Relaxed surfaces of Nb (Im-3m)

Miller indices refer to the conventional cell with roughly a = 3.3 Å. A slab's termination, or an adsorbate's site, needn't be the most stable one. Unless it was free, the lattice is the bulk crystal's, which may come from another functional.

A (110) slab with H added as an adsorbate (HNb16), relaxed in RPBE with the first 8 atoms held:
17
Lattice="5.7647 0 0 -1.9216 5.435 0 0 0 21.8403" pbc="T T F"
Nb 0 0 6.251
Nb 2.882 0 6.251
Nb -0.961 2.718 6.251
Nb 1.922 2.718 6.251
Nb 0.961 1.359 8.481
Nb 3.843 1.359 8.481
Nb 0 4.076 8.481
Nb 2.882 4.076 8.481
Nb 0 0 10.82
Nb -0.958 2.718 10.87
Nb 1.922 2.717 10.887
Nb 0.961 5.432 10.87
Nb 3.879 1.334 13.082
Nb 0.963 1.37 13.131
Nb -0.012 4.085 13.094
Nb 2.873 4.071 13.131
H 1.422 3.07 14.198

A (110) slab with H added as an adsorbate (HNb16), relaxed in RPBE with the first 8 atoms held:
17
Lattice="5.7647 0 0 -1.9216 5.435 0 0 0 21.8403" pbc="T T F"
Nb 0 0 6.251
Nb 2.882 0 6.251
Nb -0.961 2.718 6.251
Nb 1.922 2.718 6.251
Nb 0.961 1.359 8.481
Nb 3.843 1.359 8.481
Nb 0 4.076 8.481
Nb 2.882 4.076 8.481
Nb 1.922 2.718 10.807
Nb 0 0 10.891
Nb 2.882 0 10.878
Nb -0.961 2.718 10.878
Nb 0.967 1.367 13.123
Nb 3.823 1.373 13.097
Nb 0.02 4.062 13.097
Nb 2.877 4.068 13.123
H 0 0 14.245
